Relaxed structures from a DFT study of an adatom of B on free-standing monolayer 2H-WS2

They can include metastable forms and reference structures, such as a clean host or a free molecule. Learned potentials proposed many of the starting structures, and made any amorphous part.

A slab (BS72W36, charge +2, net moment 1 μB), relaxed in HSE06:
109
Lattice="18.9535 0 0 -9.4768 16.4142 0 0 0 19" pbc="T T F"
S 0 1.847 7.672
S 3.165 1.827 7.691
S 6.321 1.823 7.689
S 9.477 1.822 7.685
S 12.633 1.823 7.689
S 15.789 1.827 7.69
S -1.584 4.545 7.704
S 1.584 4.546 7.704
S 4.74 4.562 7.688
S 7.898 4.559 7.682
S 11.056 4.56 7.682
S 14.214 4.562 7.688
S -3.158 7.293 7.693
S 0 7.284 7.699
S 3.158 7.293 7.693
S 6.317 7.296 7.685
S 9.477 7.294 7.682
S 12.637 7.296 7.685
S -4.74 10.033 7.693
S -1.58 10.031 7.696
S 1.581 10.03 7.696
S 4.74 10.033 7.693
S 7.896 10.028 7.689
S 11.058 10.028 7.689
S -6.332 12.77 7.705
S -3.168 12.773 7.701
S 0 12.768 7.696
S 3.169 12.772 7.7
S 6.332 12.77 7.705
S 9.477 12.76 7.691
S -7.877 15.49 7.673
S -4.748 15.513 7.705
S -1.581 15.503 7.693
S 1.582 15.503 7.693
S 4.749 15.513 7.705
S 7.877 15.49 7.673
W 0 0 9.145
W 9.477 0.002 9.25
W 7.901 2.738 9.245
W 11.054 2.739 9.245
W 6.322 5.472 9.244
W 9.477 5.471 9.241
W 12.632 5.473 9.245
W 4.741 8.206 9.249
W 7.898 8.203 9.245
W 11.055 8.203 9.245
W 14.213 8.206 9.249
W 3.15 0.028 9.263
W 6.32 0.005 9.255
W 12.635 0.005 9.255
W 15.804 0.028 9.263
W 1.6 2.714 9.262
W 4.748 2.741 9.252
W 14.207 2.741 9.252
W 17.354 2.714 9.262
W 0 5.457 9.26
W 3.165 5.47 9.254
W 15.789 5.47 9.254
W -1.58 8.204 9.254
W 1.581 8.204 9.254
W -3.162 10.944 9.254
W 0 10.943 9.253
W 3.163 10.944 9.254
W 6.322 10.938 9.255
W 9.477 10.932 9.252
W 12.632 10.938 9.255
W -4.751 13.685 9.262
W -1.582 13.681 9.254
W 1.582 13.681 9.254
W 4.751 13.685 9.261
W 7.927 13.672 9.263
W 11.027 13.672 9.263
S 3.189 1.842 10.825
S 6.33 1.83 10.81
S 9.477 1.828 10.806
S 12.625 1.83 10.81
S 15.765 1.842 10.825
S -1.588 4.556 10.814
S 1.588 4.557 10.814
S 4.75 4.566 10.81
S 7.901 4.561 10.804
S 11.053 4.562 10.804
S 14.204 4.567 10.81
S -3.162 7.296 10.811
S 0 7.291 10.813
S 3.162 7.296 10.811
S 6.321 7.293 10.806
S 9.477 7.29 10.804
S 12.633 7.293 10.806
S -4.739 10.027 10.812
S -1.58 10.03 10.812
S 1.581 10.03 10.811
S 4.74 10.027 10.811
S 7.897 10.017 10.81
S 11.056 10.017 10.81
S 9.477 12.731 10.825
S -6.325 12.76 10.815
S -3.162 12.769 10.813
S 0.001 12.768 10.812
S 3.163 12.769 10.813
S 6.326 12.76 10.814
S -4.736 15.511 10.815
S -1.576 15.505 10.812
S 1.578 15.505 10.812
S 4.737 15.511 10.814
S 0 1.826 10.9
S -7.896 15.501 10.901
S 7.896 15.501 10.901
B 0 -0.001 11.328

A slab (BS72W36, charge +1), relaxed in HSE06:
109
Lattice="18.9535 0 0 -9.4768 16.4142 0 0 0 19" pbc="T T F"
S 0 1.841 7.693
S 3.163 1.826 7.718
S 6.32 1.823 7.714
S 9.477 1.821 7.713
S 12.634 1.823 7.715
S 15.791 1.826 7.719
S -1.583 4.54 7.729
S 1.583 4.54 7.728
S 4.739 4.562 7.714
S 7.898 4.559 7.709
S 11.056 4.559 7.71
S 14.215 4.561 7.715
S -3.157 7.291 7.72
S 0 7.281 7.726
S 3.158 7.291 7.72
S 6.316 7.296 7.712
S 9.477 7.295 7.709
S 12.638 7.296 7.713
S -4.741 10.034 7.72
S -1.581 10.03 7.722
S 1.581 10.03 7.722
S 4.741 10.034 7.72
S 7.896 10.029 7.714
S 11.058 10.029 7.714
S -6.337 12.773 7.727
S -3.171 12.773 7.725
S 0 12.768 7.722
S 3.171 12.773 7.726
S 6.337 12.773 7.728
S 9.476 12.762 7.717
S -7.883 15.494 7.692
S -4.754 15.515 7.727
S -1.583 15.503 7.72
S 1.584 15.503 7.72
S 4.754 15.515 7.729
S 7.883 15.494 7.693
W 0.001 0 9.175
W 3.144 0.03 9.282
W 6.315 0.005 9.279
W 9.477 0.001 9.276
W 12.638 0.005 9.28
W 15.81 0.03 9.284
W 1.599 2.708 9.283
W 4.748 2.741 9.276
W 7.9 2.737 9.27
W 11.054 2.737 9.271
W 14.206 2.741 9.277
W 17.355 2.708 9.284
W 0 5.452 9.285
W 3.163 5.467 9.279
W 6.321 5.472 9.27
W 9.477 5.471 9.268
W 12.633 5.472 9.271
W 15.791 5.467 9.28
W -4.74 8.206 9.276
W -1.58 8.202 9.279
W 1.58 8.202 9.279
W 4.74 8.206 9.275
W 7.898 8.204 9.27
W 11.056 8.204 9.27
W -3.163 10.945 9.279
W 0 10.943 9.279
W 3.163 10.945 9.279
W 6.324 10.942 9.279
W 9.477 10.932 9.275
W 12.63 10.942 9.279
W -4.755 13.688 9.284
W -1.583 13.681 9.279
W 1.583 13.681 9.279
W 4.755 13.688 9.285
W 7.931 13.676 9.283
W 11.023 13.676 9.282
S 6.327 1.83 10.835
S 9.477 1.827 10.831
S 12.627 1.83 10.836
S -1.584 4.546 10.838
S 1.585 4.546 10.837
S 4.748 4.564 10.835
S 7.9 4.561 10.828
S 11.053 4.561 10.829
S 14.206 4.564 10.836
S -3.161 7.293 10.836
S 0 7.287 10.837
S 3.161 7.293 10.836
S 6.321 7.294 10.831
S 9.477 7.292 10.828
S 12.633 7.294 10.831
S -4.741 10.03 10.836
S -1.581 10.03 10.836
S 1.581 10.03 10.836
S 4.741 10.03 10.836
S 7.898 10.02 10.835
S 11.056 10.02 10.835
S -6.332 12.769 10.836
S -3.167 12.771 10.836
S 0 12.768 10.836
S 3.166 12.771 10.837
S 6.332 12.768 10.837
S -4.747 15.513 10.836
S -1.58 15.505 10.836
S 1.58 15.505 10.836
S 4.747 15.513 10.838
S 3.188 1.84 10.852
S 15.767 1.84 10.853
S 9.477 12.734 10.851
S 0.001 1.835 10.978
S -7.888 15.497 10.976
S 7.888 15.496 10.978
B -0.001 0 11.308

A slab (BS72W36, charge +1), relaxed in HSE06:
109
Lattice="18.9535 0 0 -9.4768 16.4142 0 0 0 19" pbc="T T F"
S 3.189 1.841 7.736
S -0.032 1.971 7.651
S -7.785 15.401 7.65
S 6.339 1.825 7.781
S 9.488 1.822 7.805
S 12.638 1.82 7.821
S 15.766 1.79 7.825
S -1.604 4.572 7.799
S 1.591 4.578 7.777
S 4.751 4.577 7.782
S 7.908 4.565 7.799
S 11.06 4.559 7.813
S 14.21 4.557 7.817
S -3.165 7.298 7.816
S -0.004 7.297 7.806
S 3.162 7.307 7.8
S 6.322 7.305 7.805
S 9.479 7.298 7.813
S 12.635 7.295 7.818
S -4.739 10.024 7.816
S -1.58 10.03 7.814
S 1.581 10.035 7.814
S 4.743 10.042 7.819
S 7.895 10.034 7.821
S 11.052 10.027 7.817
S -6.319 12.739 7.799
S -3.159 12.762 7.806
S 0.005 12.766 7.814
S 3.17 12.773 7.829
S 9.434 12.758 7.825
S -4.716 15.502 7.777
S -1.567 15.498 7.8
S 1.591 15.5 7.819
S 7.875 15.489 7.814
S 6.333 12.784 7.852
S 4.762 15.507 7.852
W 0.14 0.081 9.015
W 3.156 0.024 9.295
W 6.323 0.004 9.346
W 1.599 2.72 9.295
W 4.75 2.742 9.327
W 17.344 2.726 9.334
W 3.165 5.473 9.346
W 11.033 13.657 9.333
W 9.478 0.001 9.367
W 12.636 0.001 9.387
W 7.902 2.738 9.354
W 11.056 2.736 9.373
W 14.209 2.737 9.382
W 0 5.46 9.351
W 6.323 5.474 9.354
W 9.478 5.472 9.368
W 12.634 5.471 9.376
W 15.788 5.473 9.373
W -1.581 8.204 9.371
W 1.579 8.204 9.365
W 4.74 8.207 9.367
W 7.898 8.206 9.373
W 11.055 8.205 9.376
W 14.214 8.206 9.378
W -3.162 10.943 9.371
W -0.001 10.942 9.373
W 3.159 10.943 9.379
W 6.319 10.942 9.387
W 9.475 10.937 9.382
W 12.634 10.936 9.373
W -4.748 13.684 9.351
W -1.582 13.68 9.365
W 1.579 13.678 9.379
W 4.741 13.68 9.402
W 7.894 13.695 9.434
W 6.331 16.403 9.434
S -0.023 1.754 10.885
S 3.169 1.829 10.864
S 6.315 1.828 10.901
S 9.47 1.825 10.924
S 12.628 1.83 10.941
S 15.79 1.839 10.941
S -1.575 4.545 10.909
S 1.586 4.526 10.885
S 4.741 4.554 10.901
S 7.894 4.557 10.918
S 11.051 4.56 10.932
S 14.212 4.564 10.938
S -3.157 7.295 10.934
S 0.003 7.279 10.92
S 3.159 7.285 10.918
S 6.316 7.288 10.924
S 9.475 7.291 10.932
S 12.634 7.294 10.936
S -4.737 10.033 10.934
S -1.581 10.03 10.93
S 1.576 10.023 10.93
S 4.734 10.021 10.936
S 7.899 10.021 10.941
S 11.059 10.026 10.938
S -6.328 12.778 10.908
S -3.171 12.777 10.919
S -0.008 12.767 10.93
S 3.149 12.761 10.946
S 9.487 12.755 10.941
S -7.969 15.517 10.885
S -4.763 15.524 10.885
S -1.588 15.507 10.918
S 1.569 15.503 10.935
S 6.307 12.743 10.962
S 4.712 15.504 10.962
B 9.197 16.252 11.004
S 7.668 15.37 11.35

A slab (BS72W36, net moment 1 μB), relaxed in HSE06:
109
Lattice="18.9535 0 0 -9.4768 16.4142 0 0 0 19" pbc="T T F"
S 7.702 15.389 7.699
S 0.025 1.951 7.814
S -7.774 15.46 7.814
S 9.471 1.824 7.949
S 12.622 1.828 7.927
S 15.788 1.861 7.891
S -1.576 4.566 7.939
S 11.055 4.563 7.943
S 14.215 4.572 7.934
S -3.155 7.298 7.949
S 6.315 7.29 7.949
S 9.479 7.292 7.943
S 12.64 7.297 7.944
S -4.734 10.033 7.949
S 4.727 10.016 7.939
S 7.894 10.016 7.927
S 11.067 10.024 7.933
S 6.292 12.724 7.895
S 9.506 12.742 7.891
S -6.31 12.766 7.939
S 3.142 12.757 7.932
S 1.561 15.499 7.939
S 4.689 15.501 7.895
S 3.172 1.831 7.959
S 6.321 1.825 7.956
S 1.593 4.56 7.956
S 4.741 4.562 7.956
S 7.897 4.559 7.952
S 0.002 7.292 7.955
S 3.157 7.291 7.956
S -1.58 10.03 7.954
S 1.573 10.025 7.951
S -3.161 12.769 7.955
S -0.008 12.763 7.951
S -4.731 15.513 7.956
S -1.584 15.502 7.956
W 9.395 16.367 8.976
W 15.783 0.02 9.396
W 7.91 13.658 9.396
W 3.158 0.007 9.509
W 6.32 0.003 9.516
W 9.475 0 9.509
W 12.627 0.001 9.482
W -1.562 2.722 9.475
W 1.585 2.731 9.509
W 4.748 2.741 9.515
W 7.9 2.737 9.512
W 11.056 2.737 9.499
W 14.213 2.738 9.475
W -3.156 5.468 9.5
W 0.003 5.463 9.508
W 3.162 5.472 9.516
W 6.321 5.473 9.512
W 9.479 5.472 9.505
W 12.637 5.473 9.499
W -4.737 8.208 9.506
W -1.578 8.205 9.511
W 1.579 8.205 9.514
W 4.738 8.205 9.509
W 7.899 8.206 9.499
W 11.058 8.207 9.499
W -6.319 10.947 9.5
W -3.16 10.944 9.511
W -0.001 10.942 9.512
W 3.158 10.941 9.5
W 6.314 10.934 9.482
W 9.478 10.94 9.475
W -7.9 13.7 9.475
W -4.744 13.684 9.508
W -1.581 13.679 9.513
W 1.577 13.678 9.5
W 4.739 13.678 9.464
S 8 15.561 10.883
B 0.21 0.12 11.04
S 12.645 1.821 11.044
S 15.798 1.806 11.006
S 7.9 10.04 11.044
S 3.175 12.776 11.046
S 6.345 12.789 11.002
S 9.464 12.778 11.006
S 4.772 15.514 11.002
S 3.168 1.829 11.064
S 6.324 1.827 11.075
S 9.485 1.825 11.066
S -1.581 4.535 11.051
S 14.217 4.548 11.05
S 1.583 4.557 11.068
S 4.745 4.563 11.075
S 7.904 4.563 11.069
S 11.061 4.559 11.06
S -3.159 7.288 11.063
S -0.001 7.287 11.069
S 3.161 7.298 11.072
S 6.323 7.301 11.066
S 9.479 7.299 11.06
S 12.636 7.295 11.06
S -4.744 10.034 11.063
S -1.581 10.03 11.07
S 1.583 10.033 11.067
S 4.743 10.038 11.057
S 11.048 10.038 11.05
S -6.339 12.777 11.051
S -3.166 12.769 11.069
S 0.004 12.768 11.067
S -4.739 15.506 11.068
S -1.576 15.502 11.072
S 1.588 15.503 11.057
S 0.016 1.935 11.3
S -7.792 15.46 11.301

A slab (BS72W36, net moment 1 μB), relaxed in HSE06:
109
Lattice="18.9535 0 0 -9.4768 16.4142 0 0 0 19" pbc="T T F"
S -0.003 1.925 7.702
S -7.811 15.449 7.702
S 3.185 1.838 7.786
S 6.335 1.825 7.814
S 9.485 1.821 7.829
S 12.638 1.817 7.835
S 15.781 1.799 7.835
S -1.592 4.557 7.819
S 1.592 4.566 7.808
S 4.748 4.573 7.814
S 7.905 4.564 7.824
S 11.06 4.558 7.831
S 14.214 4.556 7.831
S -3.16 7.295 7.832
S -0.001 7.292 7.829
S 3.161 7.301 7.828
S 6.32 7.303 7.829
S 9.478 7.298 7.831
S 12.637 7.295 7.832
S -4.739 10.029 7.832
S -1.58 10.03 7.834
S 1.58 10.033 7.837
S 4.739 10.038 7.84
S 7.893 10.035 7.835
S 11.053 10.032 7.831
S -6.326 12.757 7.819
S -3.162 12.767 7.829
S 0.002 12.766 7.837
S 3.166 12.77 7.846
S 9.449 12.767 7.835
S -4.727 15.509 7.807
S -1.573 15.501 7.828
S 1.586 15.499 7.84
S 7.849 15.474 7.777
S 6.327 12.778 7.855
S 4.753 15.504 7.856
W 0.044 0.026 9.078
W 3.155 0.03 9.334
W 1.604 2.717 9.334
W 6.318 0.004 9.377
W 9.478 0 9.391
W 12.638 -0.001 9.401
W 4.753 2.744 9.364
W 7.903 2.738 9.381
W 11.059 2.735 9.391
W 14.212 2.733 9.391
W 17.362 2.713 9.356
W 0.001 5.456 9.375
W 3.163 5.47 9.377
W 6.323 5.475 9.381
W 9.48 5.473 9.387
W 12.637 5.471 9.389
W 15.793 5.468 9.387
W -4.739 8.207 9.391
W -1.58 8.203 9.389
W 1.579 8.203 9.389
W 4.739 8.208 9.391
W 7.898 8.209 9.391
W 11.056 8.208 9.389
W -3.162 10.944 9.389
W -0.002 10.941 9.393
W 3.158 10.943 9.399
W 6.319 10.944 9.401
W 9.473 10.941 9.391
W 12.632 10.943 9.387
W -4.751 13.687 9.375
W -1.583 13.68 9.389
W 1.579 13.677 9.399
W 4.742 13.681 9.411
W 7.897 13.703 9.42
W 11.031 13.679 9.356
W 6.34 16.401 9.421
S 3.175 1.833 10.913
S 6.319 1.828 10.933
S 9.476 1.825 10.946
S -1.574 4.535 10.926
S 1.58 4.528 10.919
S 4.743 4.558 10.933
S 7.899 4.56 10.941
S 11.057 4.56 10.947
S 14.216 4.559 10.948
S -3.157 7.29 10.947
S 0 7.278 10.941
S 3.157 7.286 10.944
S 6.319 7.293 10.946
S 9.478 7.295 10.947
S 12.636 7.295 10.948
S -4.741 10.034 10.947
S -1.584 10.028 10.948
S 11.056 10.032 10.948
S -6.336 12.783 10.926
S -3.174 12.775 10.941
S -4.766 15.519 10.919
S -1.588 15.505 10.944
S -0.009 1.775 10.994
S 12.635 1.827 10.954
S 15.793 1.831 10.95
S 1.575 10.024 10.951
S 4.737 10.027 10.955
S 7.9 10.028 10.954
S -0.008 12.766 10.951
S 3.155 12.764 10.961
S 6.319 12.761 10.966
S 9.483 12.761 10.95
S -7.943 15.518 10.994
S 1.575 15.502 10.955
S 4.734 15.506 10.966
B 9.316 16.321 11.172
S 7.742 15.412 11.298

A slab (BS72W36, charge -1), relaxed in r2SCAN+rVV10:
109
Lattice="19.0199 0 0 -9.5099 16.4717 0 0 0 19" pbc="T T F"
S 0.104 2.053 7.682
S 7.783 15.354 7.682
S 15.87 1.818 7.818
S -1.579 4.647 7.831
S 4.695 15.515 7.831
S 3.212 1.827 7.916
S 6.346 1.832 7.91
S 9.506 1.825 7.889
S 12.677 1.818 7.854
S 1.626 4.62 7.891
S 4.768 4.586 7.917
S 7.926 4.576 7.907
S 11.096 4.575 7.885
S 14.273 4.583 7.854
S 0.011 7.345 7.896
S 3.179 7.331 7.92
S 6.341 7.32 7.922
S 9.51 7.319 7.907
S 12.682 7.326 7.889
S -3.17 7.352 7.881
S 7.922 10.049 7.917
S -4.766 10.085 7.9
S -1.592 10.081 7.9
S 1.58 10.068 7.91
S 4.75 10.052 7.92
S 11.096 10.059 7.911
S -6.373 12.837 7.922
S -3.196 12.826 7.913
S -0.017 12.809 7.9
S 3.154 12.789 7.896
S 6.321 12.753 7.891
S 9.533 12.776 7.916
S 1.558 15.54 7.881
S -4.794 15.572 7.922
S -1.607 15.556 7.9
S -8.033 15.618 8.014
W 18.577 0.255 9.028
W -1.502 2.808 9.349
W 6.327 16.367 9.349
W 11.109 2.735 9.436
W 14.28 2.736 9.389
W 1.637 2.779 9.439
W -3.165 5.506 9.424
W 0 5.506 9.442
W 12.695 5.483 9.436
W 4.741 13.718 9.442
W 7.921 13.663 9.439
W 3.158 16.459 9.424
W 3.17 0.031 9.506
W 6.331 0 9.473
W 7.937 2.744 9.465
W 4.777 2.759 9.479
W 3.181 5.505 9.482
W 6.35 5.491 9.481
W 9.519 5.485 9.461
W -4.755 8.245 9.452
W -1.586 8.247 9.456
W 1.585 8.245 9.475
W 4.757 8.234 9.488
W 7.929 8.226 9.481
W 11.102 8.225 9.466
W -6.345 10.989 9.473
W -3.18 10.989 9.466
W -0.009 10.986 9.467
W 3.162 10.976 9.475
W 6.332 10.964 9.482
W 9.509 10.955 9.479
W -4.779 13.74 9.482
W -1.597 13.73 9.466
W 1.574 13.72 9.456
W 11.067 13.71 9.506
W -0.008 16.466 9.452
S 15.901 1.8 10.883
S 6.36 1.832 11.036
S 9.533 1.825 11.013
S 12.717 1.824 10.975
S 3.189 1.856 11.035
S 14.288 4.545 10.975
S -1.585 4.567 10.983
S 1.579 4.589 11.025
S 4.767 4.584 11.047
S 7.944 4.569 11.032
S 11.12 4.561 11.003
S -3.171 7.319 11.006
S -0.008 7.32 11.021
S 3.165 7.328 11.047
S 6.347 7.316 11.047
S 9.524 7.307 11.032
S 12.695 7.303 11.013
S 11.103 10.048 11.036
S -4.758 10.065 11.026
S -1.594 10.069 11.026
S 1.573 10.072 11.037
S 4.745 10.066 11.047
S 7.923 10.051 11.047
S -6.347 12.801 11.05
S -3.181 12.817 11.031
S -0.008 12.817 11.026
S 3.166 12.818 11.021
S 6.325 12.809 11.025
S 9.497 12.782 11.035
S -4.75 15.567 11.05
S -1.586 15.559 11.026
S 1.586 15.558 11.006
S 4.761 15.56 10.983
B -9.357 16.382 10.974
S 0.041 1.827 11.073
S 7.947 15.522 11.073
S -7.808 15.489 11.318

A slab (BS72W36, charge -1), relaxed in r2SCAN+rVV10:
109
Lattice="19.0199 0 0 -9.5099 16.4717 0 0 0 19" pbc="T T F"
S -0.004 1.901 7.627
S -7.866 15.516 7.628
S 7.889 15.533 7.578
S 3.186 1.839 7.707
S 6.352 1.83 7.73
S 9.517 1.826 7.744
S 12.682 1.825 7.746
S -1.596 4.566 7.727
S 1.594 4.573 7.722
S 4.762 4.584 7.73
S 7.931 4.578 7.74
S 11.099 4.573 7.745
S 14.268 4.561 7.744
S -3.172 7.317 7.743
S 0 7.317 7.739
S 3.172 7.324 7.741
S 6.341 7.328 7.744
S 9.511 7.324 7.745
S 12.68 7.32 7.744
S -4.759 10.065 7.743
S -1.585 10.065 7.743
S 1.589 10.069 7.747
S 4.759 10.076 7.748
S 7.922 10.069 7.746
S 11.085 10.074 7.744
S -6.353 12.806 7.728
S -3.173 12.812 7.739
S 0.005 12.812 7.747
S -4.752 15.565 7.722
S -1.58 15.555 7.741
S 1.596 15.554 7.748
S 15.848 1.781 7.757
S 3.187 12.821 7.754
S 6.38 12.84 7.788
S 9.468 12.832 7.756
S 4.802 15.577 7.789
W 9.482 16.456 9.015
W 3.151 0.02 9.255
W 6.338 0.002 9.296
W 12.675 0.01 9.317
W 1.594 2.718 9.255
W 7.928 2.745 9.3
W 11.099 2.743 9.308
W 14.254 2.733 9.308
W 17.439 2.718 9.269
W 4.765 2.75 9.284
W -0.002 5.473 9.29
W 3.171 5.487 9.296
W 6.343 5.492 9.3
W 9.513 5.491 9.305
W 12.685 5.487 9.306
W 15.852 5.481 9.301
W -4.755 8.235 9.306
W -1.585 8.231 9.302
W 1.584 8.231 9.303
W 4.753 8.24 9.308
W 7.926 8.24 9.308
W 11.096 8.24 9.306
W -3.173 10.982 9.302
W -0.001 10.98 9.306
W 3.173 10.986 9.313
W 6.347 10.971 9.317
W 9.495 10.977 9.309
W 12.674 10.986 9.302
W -4.77 13.732 9.29
W -1.589 13.727 9.303
W 1.591 13.726 9.313
W 4.766 13.732 9.326
W 11.073 13.742 9.27
W 7.934 13.873 9.342
W 6.475 16.404 9.342
W 0.003 16.466 9.308
S 3.178 1.834 10.835
S -1.578 4.545 10.846
S 1.579 4.541 10.841
S -6.362 12.831 10.846
S -4.787 15.568 10.841
S -0.015 1.761 10.912
S 6.338 1.832 10.856
S 9.509 1.829 10.867
S 12.68 1.832 10.878
S 15.863 1.818 10.868
S 4.756 4.572 10.856
S 7.926 4.575 10.864
S 11.097 4.576 10.868
S 14.271 4.566 10.868
S -3.167 7.314 10.865
S -0.001 7.303 10.858
S 3.166 7.312 10.864
S 6.34 7.319 10.867
S 9.512 7.321 10.868
S 12.681 7.32 10.868
S -4.759 10.07 10.865
S -1.588 10.063 10.865
S 1.583 10.062 10.868
S 4.753 10.066 10.878
S 7.927 10.064 10.878
S 11.09 10.074 10.868
S -3.185 12.818 10.859
S -0.004 12.81 10.868
S 3.175 12.813 10.88
S 6.36 12.824 10.873
S 9.507 12.827 10.868
S -7.993 15.577 10.91
S -1.593 15.556 10.864
S 1.585 15.554 10.879
S 4.778 15.567 10.873
B 9.296 16.348 11.137
S 7.759 15.458 11.422

A slab (BS72W36, charge -1), relaxed in r2SCAN+rVV10:
109
Lattice="19.0199 0 0 -9.5099 16.4717 0 0 0 19" pbc="T T F"
S 3.205 1.835 7.555
S 6.368 1.829 7.61
S -0.029 1.907 7.609
S 1.6 4.647 7.563
S 4.777 4.598 7.607
S 7.949 4.583 7.644
S -0.013 7.332 7.647
S 3.178 7.35 7.629
S -7.918 15.513 7.627
S -4.747 15.543 7.623
S -1.573 15.549 7.642
S 9.534 1.829 7.659
S 12.71 1.82 7.713
S -1.603 4.548 7.7
S 14.283 4.545 7.717
S 11.117 4.571 7.684
S -3.174 7.303 7.692
S 6.356 7.339 7.653
S 9.522 7.328 7.681
S 12.685 7.314 7.696
S -4.767 10.061 7.688
S -1.596 10.067 7.667
S 1.583 10.079 7.659
S 4.759 10.08 7.679
S 7.932 10.082 7.707
S 11.082 10.077 7.708
S -6.37 12.808 7.692
S -3.178 12.803 7.659
S 0.002 12.811 7.665
S 3.184 12.822 7.703
S 1.602 15.552 7.684
S 15.882 1.759 7.816
S 6.351 12.829 7.769
S 9.451 12.836 7.767
S 4.8 15.56 7.784
S 7.912 15.543 7.859
W 1.613 2.809 9.048
W 4.767 2.751 9.147
W 3.176 0.029 9.154
W 6.342 0.004 9.184
W 0.07 0.136 9.183
W 7.928 2.745 9.199
W 11.098 2.739 9.247
W 0.03 5.491 9.192
W 3.176 5.506 9.166
W 6.348 5.493 9.193
W 9.516 5.488 9.231
W -1.583 8.239 9.231
W 1.584 8.238 9.205
W 4.752 8.231 9.217
W 7.927 8.232 9.243
W -3.173 10.983 9.235
W -0.007 10.98 9.226
W 3.158 10.974 9.242
W -4.756 13.733 9.217
W -1.592 13.727 9.217
W 1.571 13.721 9.246
W -0.006 16.469 9.222
W -1.515 2.729 9.321
W 14.264 2.735 9.301
W -3.162 5.482 9.269
W 12.689 5.483 9.26
W -4.751 8.233 9.253
W 11.098 8.233 9.256
W -6.341 10.983 9.258
W 6.326 10.958 9.274
W 9.505 10.98 9.29
W 4.732 13.709 9.316
W 11.08 13.731 9.268
W 3.152 16.466 9.28
W 7.879 13.703 9.405
W 6.335 16.423 9.44
S 6.321 1.836 10.741
S 3.134 1.873 10.686
S 1.598 4.53 10.722
S 4.751 4.566 10.726
S -4.769 15.593 10.743
S 9.488 1.829 10.784
S 12.652 1.83 10.842
S -1.536 4.606 10.819
S 7.914 4.568 10.769
S 11.087 4.571 10.807
S 14.271 4.582 10.84
S -3.155 7.328 10.812
S 0.017 7.309 10.769
S 3.162 7.301 10.763
S 6.331 7.3 10.78
S 9.507 7.307 10.805
S 12.685 7.318 10.818
S 1.57 10.049 10.787
S 4.726 10.027 10.806
S 7.918 10.036 10.833
S -4.747 10.07 10.811
S -1.585 10.068 10.795
S 11.106 10.056 10.829
S -6.325 12.829 10.806
S -3.175 12.824 10.787
S -0.024 12.806 10.792
S 3.12 12.781 10.832
S 1.54 15.548 10.811
S -7.901 15.601 10.754
S -1.607 15.564 10.769
B 17.908 0.128 10.948
S 15.836 1.857 10.91
S 6.261 12.712 10.89
S 9.538 12.794 10.877
S 4.644 15.532 10.895
S -0.178 1.661 11.102
S 7.511 15.195 11.445

A slab (BS72W36, charge -1, net moment 2 μB), relaxed in r2SCAN+rVV10:
109
Lattice="19.0199 0 0 -9.5099 16.4717 0 0 0 19" pbc="T T F"
S -0.001 1.968 7.773
S -7.812 15.487 7.777
S 7.816 15.491 7.78
S 3.178 1.834 7.914
S 6.344 1.827 7.932
S 9.51 1.826 7.94
S 12.676 1.827 7.933
S 15.841 1.834 7.915
S -1.593 4.588 7.92
S 1.593 4.588 7.92
S 4.755 4.579 7.932
S 7.925 4.574 7.939
S 11.095 4.575 7.939
S 14.265 4.58 7.933
S -3.169 7.325 7.941
S 0 7.323 7.94
S 3.169 7.325 7.941
S 6.337 7.321 7.941
S 9.51 7.32 7.94
S 12.683 7.321 7.941
S -4.751 10.064 7.942
S -1.584 10.067 7.945
S 1.584 10.067 7.945
S 4.752 10.065 7.941
S 7.921 10.062 7.933
S 11.099 10.062 7.933
S -6.334 12.798 7.922
S -3.168 12.809 7.94
S 0 12.809 7.945
S 3.169 12.81 7.94
S 6.336 12.8 7.922
S 9.51 12.8 7.916
S -4.743 15.556 7.921
S -1.582 15.553 7.941
S 1.583 15.553 7.941
S 4.744 15.557 7.922
W 0.005 0.009 9.012
W -1.574 2.736 9.458
W 1.572 2.735 9.457
W 4.755 2.744 9.486
W 7.924 2.743 9.5
W 11.096 2.743 9.5
W 14.264 2.745 9.487
W -3.168 5.49 9.497
W 0 5.483 9.491
W 3.168 5.49 9.497
W 6.338 5.489 9.5
W 9.51 5.489 9.501
W 12.682 5.49 9.5
W -4.753 8.236 9.505
W -1.584 8.235 9.505
W 1.584 8.235 9.505
W 4.754 8.236 9.505
W 7.924 8.236 9.5
W 11.096 8.236 9.5
W -6.339 10.982 9.498
W -3.17 10.982 9.506
W 0 10.981 9.508
W 3.171 10.982 9.505
W 6.34 10.983 9.497
W 9.51 10.978 9.488
W -7.929 13.739 9.461
W -4.762 13.73 9.491
W -1.586 13.725 9.505
W 1.587 13.726 9.505
W 4.763 13.73 9.491
W 7.93 13.74 9.462
W -6.358 16.464 9.459
W -3.172 16.469 9.497
W 0 16.469 9.504
W 3.173 16.47 9.497
W 6.358 16.466 9.46
S 3.16 1.824 11.029
S 15.859 1.825 11.03
S -1.579 4.552 11.045
S 1.58 4.551 11.044
S -6.357 12.827 11.046
S 6.358 12.827 11.046
S 9.51 12.819 11.032
S -4.779 15.564 11.044
S 4.779 15.564 11.045
S 6.331 1.829 11.057
S 9.51 1.829 11.064
S 12.688 1.829 11.058
S 4.75 4.567 11.057
S 7.923 4.573 11.062
S 11.097 4.573 11.062
S 14.269 4.568 11.058
S -3.168 7.315 11.066
S 0 7.308 11.063
S 3.168 7.315 11.066
S 6.34 7.319 11.064
S 9.51 7.321 11.063
S 12.68 7.319 11.064
S -4.758 10.07 11.066
S -1.586 10.065 11.069
S 1.587 10.065 11.069
S 4.759 10.07 11.066
S 7.929 10.071 11.058
S 11.092 10.071 11.059
S -3.181 12.817 11.063
S 0 12.812 11.069
S 3.182 12.817 11.063
S -1.59 15.557 11.065
S 1.591 15.557 11.065
B 9.508 16.468 11.142
S -0.001 1.857 11.217
S -7.9 15.539 11.223
S 7.897 15.538 11.227
